Relaxed structures from a DFT study of SiF3I adsorbed on Si-terminated NbSi2(10-12)

They can include metastable forms and reference structures, such as a clean host or a free molecule. Learned potentials proposed many of the starting structures, and made any amorphous part.

A slab (F3INb27Si61), relaxed in rev-vdW-DF2 with the first 45 atoms held:
92
Lattice="14.3393 0 0 -4.658 10.7008 0 0 0 25" pbc="T T F"
Si 10.837 1.617 6
Si 6.56 2.243 6.037
Si -0.275 5.184 6
Si 9.787 5.81 6.037
Si 2.952 8.751 6
Si -1.325 9.377 6.037
Si 13.782 0.504 6.487
Si 2.67 4.071 6.487
Si 5.897 7.638 6.487
Nb 8.364 0.541 6.881
Si 4.105 1.081 6.863
Nb 11.592 4.108 6.881
Si 7.332 4.648 6.863
Nb 0.479 7.674 6.881
Si 10.559 8.215 6.863
Nb 0.284 2.986 7.313
Nb 3.511 6.553 7.313
Nb 6.738 10.12 7.313
Nb 1.702 0.082 7.744
Nb 4.929 3.648 7.744
Nb 8.156 7.215 7.744
Si 9.119 3.031 7.763
Si -1.993 6.598 7.763
Si 1.234 10.165 7.763
Si 12.238 1.901 8.138
Si 1.126 5.468 8.138
Si 4.353 9.035 8.138
Si 6.803 2.023 8.588
Si 2.526 2.649 8.626
Si 10.03 5.59 8.588
Si 5.753 6.216 8.626
Si -1.082 9.157 8.588
Si 8.981 9.783 8.626
Si 9.748 0.911 9.076
Si -1.364 4.478 9.076
Si 1.863 8.045 9.076
Nb 4.331 0.947 9.47
Si 0.071 1.487 9.451
Nb 7.558 4.514 9.47
Si 3.298 5.054 9.451
Nb 10.785 8.081 9.47
Si 6.525 8.621 9.451
Nb 10.589 3.393 9.901
Nb -0.523 6.96 9.901
Nb 2.704 10.526 9.901
Nb 12.006 0.494 10.31
Si 5.085 3.424 10.323
Nb 0.894 4.06 10.308
Si 8.312 6.992 10.324
Nb 4.121 7.628 10.309
Si -2.8 10.558 10.324
Si 8.22 2.304 10.712
Si 11.448 5.872 10.713
Si 0.335 9.437 10.712
Si 12.836 3.07 11.18
Si 1.722 6.635 11.183
Si 4.95 10.203 11.182
Si 2.725 2.431 11.256
Si 5.953 5.998 11.255
Si 9.181 9.565 11.257
Si 5.708 1.325 11.709
Si 8.935 4.893 11.711
Si -2.177 8.459 11.711
Nb 0.31 1.384 12.035
Nb 3.538 4.951 12.032
Nb 6.764 8.518 12.035
Si 10.461 1.901 12.213
Si -0.651 5.468 12.216
Si 2.576 9.036 12.216
Nb 3.357 0.204 12.409
Nb 6.584 3.771 12.409
Nb 9.812 7.338 12.411
Si 12.267 0.223 12.947
Nb 7.966 0.887 12.867
Si 1.156 3.795 12.943
Nb 11.194 4.453 12.865
Si 4.382 7.36 12.946
Nb 0.082 8.02 12.868
Si 4.206 2.64 13.205
Si 7.429 6.204 13.207
Si -3.681 9.774 13.21
Si 12.801 2.592 13.571
Si 8.92 3.296 13.606
Si 1.702 6.165 13.578
Si -2.192 6.864 13.607
Si 4.927 9.736 13.577
Si 1.033 10.432 13.607
F -0.417 4.864 16.464
F -0.451 2.314 16.738
I 2.622 3.553 16.722
Si 0.269 3.646 17.21
F 0.009 3.814 18.761

A slab (F3INb27Si61), relaxed in rev-vdW-DF2 with the first 45 atoms held:
92
Lattice="14.3393 0 0 -4.658 10.7008 0 0 0 25" pbc="T T F"
Si 10.837 1.617 6
Si 6.56 2.243 6.037
Si -0.275 5.184 6
Si 9.787 5.81 6.037
Si 2.952 8.751 6
Si -1.325 9.377 6.037
Si 13.782 0.504 6.487
Si 2.67 4.071 6.487
Si 5.897 7.638 6.487
Nb 8.364 0.541 6.881
Si 4.105 1.081 6.863
Nb 11.592 4.108 6.881
Si 7.332 4.648 6.863
Nb 0.479 7.674 6.881
Si 10.559 8.215 6.863
Nb 0.284 2.986 7.313
Nb 3.511 6.553 7.313
Nb 6.738 10.12 7.313
Nb 1.702 0.082 7.744
Nb 4.929 3.648 7.744
Nb 8.156 7.215 7.744
Si 9.119 3.031 7.763
Si -1.993 6.598 7.763
Si 1.234 10.165 7.763
Si 12.238 1.901 8.138
Si 1.126 5.468 8.138
Si 4.353 9.035 8.138
Si 6.803 2.023 8.588
Si 2.526 2.649 8.626
Si 10.03 5.59 8.588
Si 5.753 6.216 8.626
Si -1.082 9.157 8.588
Si 8.981 9.783 8.626
Si 9.748 0.911 9.076
Si -1.364 4.478 9.076
Si 1.863 8.045 9.076
Nb 4.331 0.947 9.47
Si 0.071 1.487 9.451
Nb 7.558 4.514 9.47
Si 3.298 5.054 9.451
Nb 10.785 8.081 9.47
Si 6.525 8.621 9.451
Nb 10.589 3.393 9.901
Nb -0.523 6.96 9.901
Nb 2.704 10.526 9.901
Nb 12.007 0.498 10.313
Si 5.082 3.424 10.318
Nb 0.892 4.063 10.312
Si 8.312 6.994 10.318
Nb 4.121 7.628 10.31
Si -2.797 10.568 10.318
Si 8.219 2.301 10.707
Si 11.45 5.868 10.741
Si 0.337 9.439 10.708
Si 12.832 3.081 11.176
Si 5.954 6.002 11.25
Si 1.724 6.635 11.178
Si 4.953 10.2 11.181
Si 2.731 2.436 11.255
Si 9.18 9.571 11.25
Si 5.706 1.329 11.711
Si 8.955 4.9 11.714
Si -2.164 8.48 11.677
Nb 0.316 1.383 12.028
Nb 3.539 4.953 12.038
Nb 6.767 8.517 12.036
Si 10.473 1.891 12.217
Si -0.646 5.471 12.234
Si 2.578 9.031 12.211
Nb 3.359 0.211 12.406
Nb 6.582 3.777 12.395
Nb 9.811 7.355 12.401
Nb 7.964 0.873 12.861
Si 1.165 3.8 12.944
Nb 11.209 4.454 12.945
Si 4.391 7.354 12.946
Nb 0.083 8.025 12.865
Si 12.278 0.2 12.954
Si 4.201 2.637 13.212
Si 7.433 6.207 13.201
Si -3.678 9.774 13.201
Si 12.85 2.563 13.539
Si 8.869 3.252 13.547
Si 1.711 6.185 13.575
Si -2.198 6.937 13.573
Si 4.911 9.718 13.576
Si 1.032 10.429 13.604
I 10.795 4.588 16.031
F -0.222 4.897 16.355
Si -1.497 5.429 17.13
F -1.449 7.009 17.17
F -1.438 4.892 18.619

A slab (F3INb27Si61), relaxed in rev-vdW-DF2 with the first 45 atoms held:
92
Lattice="14.3393 0 0 -4.658 10.7008 0 0 0 25" pbc="T T F"
Si 10.837 1.617 6
Si 6.56 2.243 6.037
Si -0.275 5.184 6
Si 9.787 5.81 6.037
Si 2.952 8.751 6
Si -1.325 9.377 6.037
Si 13.782 0.504 6.487
Si 2.67 4.071 6.487
Si 5.897 7.638 6.487
Nb 8.364 0.541 6.881
Si 4.105 1.081 6.863
Nb 11.592 4.108 6.881
Si 7.332 4.648 6.863
Nb 0.479 7.674 6.881
Si 10.559 8.215 6.863
Nb 0.284 2.986 7.313
Nb 3.511 6.553 7.313
Nb 6.738 10.12 7.313
Nb 1.702 0.082 7.744
Nb 4.929 3.648 7.744
Nb 8.156 7.215 7.744
Si 9.119 3.031 7.763
Si -1.993 6.598 7.763
Si 1.234 10.165 7.763
Si 12.238 1.901 8.138
Si 1.126 5.468 8.138
Si 4.353 9.035 8.138
Si 6.803 2.023 8.588
Si 2.526 2.649 8.626
Si 10.03 5.59 8.588
Si 5.753 6.216 8.626
Si -1.082 9.157 8.588
Si 8.981 9.783 8.626
Si 9.748 0.911 9.076
Si -1.364 4.478 9.076
Si 1.863 8.045 9.076
Nb 4.331 0.947 9.47
Si 0.071 1.487 9.451
Nb 7.558 4.514 9.47
Si 3.298 5.054 9.451
Nb 10.785 8.081 9.47
Si 6.525 8.621 9.451
Nb 10.589 3.393 9.901
Nb -0.523 6.96 9.901
Nb 2.704 10.526 9.901
Nb 12.006 0.493 10.308
Si 5.085 3.425 10.324
Nb 0.894 4.061 10.309
Si 8.312 6.991 10.322
Nb 4.121 7.628 10.311
Si -2.8 10.558 10.323
Si 8.221 2.304 10.713
Si 11.448 5.871 10.712
Si 0.336 9.438 10.712
Si 12.835 3.068 11.179
Si 1.723 6.637 11.183
Si 4.95 10.203 11.18
Si 2.726 2.431 11.256
Si 5.954 5.998 11.256
Si 9.181 9.566 11.257
Si 5.708 1.325 11.71
Si 8.935 4.893 11.711
Si -2.179 8.461 11.712
Nb 0.311 1.384 12.035
Nb 3.537 4.951 12.036
Nb 6.765 8.518 12.031
Si 10.462 1.902 12.217
Si -0.65 5.469 12.216
Si 2.577 9.036 12.214
Nb 3.357 0.204 12.41
Nb 6.585 3.771 12.41
Nb 9.811 7.338 12.408
Si 12.266 0.232 12.94
Nb 7.967 0.886 12.867
Si 1.154 3.795 12.945
Nb 11.194 4.454 12.867
Si 4.387 7.362 12.948
Nb 0.081 8.021 12.867
Si 4.203 2.637 13.207
Si 7.429 6.205 13.209
Si -3.686 9.771 13.212
Si 12.826 2.614 13.574
Si 8.921 3.297 13.608
Si 1.699 6.168 13.577
Si -2.194 6.864 13.607
Si 4.93 9.736 13.576
Si 1.035 10.43 13.606
F 13.364 0.771 16.506
F 10.834 1.169 16.485
I 6.974 8.653 16.727
Si 11.986 0.296 17.131
F 12.025 0.606 18.682

A slab (F3INb27Si61), relaxed in rev-vdW-DF2 with the first 45 atoms held:
92
Lattice="14.3393 0 0 -4.658 10.7008 0 0 0 25" pbc="T T F"
Si 10.837 1.617 6
Si 6.56 2.243 6.037
Si -0.275 5.184 6
Si 9.787 5.81 6.037
Si 2.952 8.751 6
Si -1.325 9.377 6.037
Si 13.782 0.504 6.487
Si 2.67 4.071 6.487
Si 5.897 7.638 6.487
Nb 8.364 0.541 6.881
Si 4.105 1.081 6.863
Nb 11.592 4.108 6.881
Si 7.332 4.648 6.863
Nb 0.479 7.674 6.881
Si 10.559 8.215 6.863
Nb 0.284 2.986 7.313
Nb 3.511 6.553 7.313
Nb 6.738 10.12 7.313
Nb 1.702 0.082 7.744
Nb 4.929 3.648 7.744
Nb 8.156 7.215 7.744
Si 9.119 3.031 7.763
Si -1.993 6.598 7.763
Si 1.234 10.165 7.763
Si 12.238 1.901 8.138
Si 1.126 5.468 8.138
Si 4.353 9.035 8.138
Si 6.803 2.023 8.588
Si 2.526 2.649 8.626
Si 10.03 5.59 8.588
Si 5.753 6.216 8.626
Si -1.082 9.157 8.588
Si 8.981 9.783 8.626
Si 9.748 0.911 9.076
Si -1.364 4.478 9.076
Si 1.863 8.045 9.076
Nb 4.331 0.947 9.47
Si 0.071 1.487 9.451
Nb 7.558 4.514 9.47
Si 3.298 5.054 9.451
Nb 10.785 8.081 9.47
Si 6.525 8.621 9.451
Nb 10.589 3.393 9.901
Nb -0.523 6.96 9.901
Nb 2.704 10.526 9.901
Nb 12.006 0.497 10.313
Si 5.082 3.424 10.32
Nb 0.892 4.063 10.314
Si 8.312 6.992 10.32
Nb 4.121 7.628 10.309
Si -2.799 10.568 10.319
Si 8.219 2.304 10.71
Si 11.451 5.869 10.74
Si 0.337 9.439 10.708
Si 12.832 3.087 11.187
Si 1.723 6.636 11.181
Si 9.183 9.568 11.245
Si 4.952 10.2 11.182
Si 2.731 2.436 11.254
Si 5.954 6.001 11.251
Si 5.706 1.329 11.712
Si 8.952 4.898 11.711
Si -2.164 8.479 11.676
Nb 0.316 1.383 12.028
Nb 3.538 4.953 12.036
Nb 6.767 8.516 12.036
Si 10.47 1.891 12.215
Si -0.651 5.474 12.237
Si 2.577 9.034 12.211
Nb 3.358 0.211 12.407
Nb 6.583 3.775 12.398
Nb 9.811 7.352 12.407
Nb 7.965 0.875 12.862
Si 1.164 3.798 12.947
Nb 11.204 4.453 12.936
Si 4.388 7.354 12.946
Nb 0.083 8.028 12.868
Si 12.277 0.185 12.952
Si 4.198 2.638 13.213
Si 7.437 6.202 13.2
Si -3.681 9.777 13.199
Si 12.817 2.523 13.543
Si 8.88 3.265 13.553
Si 1.706 6.179 13.577
Si -2.199 6.942 13.576
Si 4.91 9.718 13.577
Si 1.032 10.432 13.607
I 11.45 4.517 16.103
F 9.828 7.445 16.461
F 8.289 5.411 16.749
Si 9.729 5.985 17.06
F 9.914 6.065 18.629

A slab (F3INb27Si61), relaxed in rev-vdW-DF2 with the first 45 atoms held:
92
Lattice="14.3393 0 0 -4.658 10.7008 0 0 0 25" pbc="T T F"
Si 10.837 1.617 6
Si 6.56 2.243 6.037
Si -0.275 5.184 6
Si 9.787 5.81 6.037
Si 2.952 8.751 6
Si -1.325 9.377 6.037
Si 13.782 0.504 6.487
Si 2.67 4.071 6.487
Si 5.897 7.638 6.487
Nb 8.364 0.541 6.881
Si 4.105 1.081 6.863
Nb 11.592 4.108 6.881
Si 7.332 4.648 6.863
Nb 0.479 7.674 6.881
Si 10.559 8.215 6.863
Nb 0.284 2.986 7.313
Nb 3.511 6.553 7.313
Nb 6.738 10.12 7.313
Nb 1.702 0.082 7.744
Nb 4.929 3.648 7.744
Nb 8.156 7.215 7.744
Si 9.119 3.031 7.763
Si -1.993 6.598 7.763
Si 1.234 10.165 7.763
Si 12.238 1.901 8.138
Si 1.126 5.468 8.138
Si 4.353 9.035 8.138
Si 6.803 2.023 8.588
Si 2.526 2.649 8.626
Si 10.03 5.59 8.588
Si 5.753 6.216 8.626
Si -1.082 9.157 8.588
Si 8.981 9.783 8.626
Si 9.748 0.911 9.076
Si -1.364 4.478 9.076
Si 1.863 8.045 9.076
Nb 4.331 0.947 9.47
Si 0.071 1.487 9.451
Nb 7.558 4.514 9.47
Si 3.298 5.054 9.451
Nb 10.785 8.081 9.47
Si 6.525 8.621 9.451
Nb 10.589 3.393 9.901
Nb -0.523 6.96 9.901
Nb 2.704 10.526 9.901
Nb 12.006 0.494 10.31
Si 5.085 3.424 10.323
Nb 0.894 4.06 10.309
Si 8.312 6.992 10.324
Nb 4.121 7.628 10.309
Si -2.8 10.558 10.324
Si 8.22 2.304 10.712
Si 11.448 5.872 10.713
Si 0.335 9.437 10.713
Si 12.836 3.07 11.18
Si 1.722 6.636 11.182
Si 4.95 10.203 11.182
Si 2.725 2.432 11.256
Si 5.954 5.998 11.255
Si 9.181 9.565 11.257
Si 5.709 1.325 11.709
Si 8.935 4.893 11.711
Si -2.177 8.459 11.711
Nb 0.31 1.384 12.035
Nb 3.538 4.952 12.031
Nb 6.764 8.518 12.036
Si 10.461 1.901 12.213
Si -0.651 5.468 12.216
Si 2.576 9.036 12.216
Nb 3.357 0.204 12.41
Nb 6.584 3.771 12.409
Nb 9.812 7.338 12.411
Si 12.268 0.223 12.947
Nb 7.966 0.887 12.867
Si 1.157 3.796 12.943
Nb 11.194 4.453 12.866
Si 4.382 7.36 12.946
Nb 0.082 8.021 12.868
Si 4.206 2.64 13.205
Si 7.429 6.204 13.208
Si -3.681 9.774 13.209
Si 12.802 2.593 13.572
Si 8.92 3.296 13.606
Si 1.704 6.167 13.578
Si -2.192 6.864 13.608
Si 4.927 9.736 13.577
Si 1.033 10.432 13.607
F -0.373 4.875 16.462
F -0.265 2.321 16.672
I 2.731 3.735 16.745
Si 0.368 3.679 17.189
F 0.074 3.791 18.739
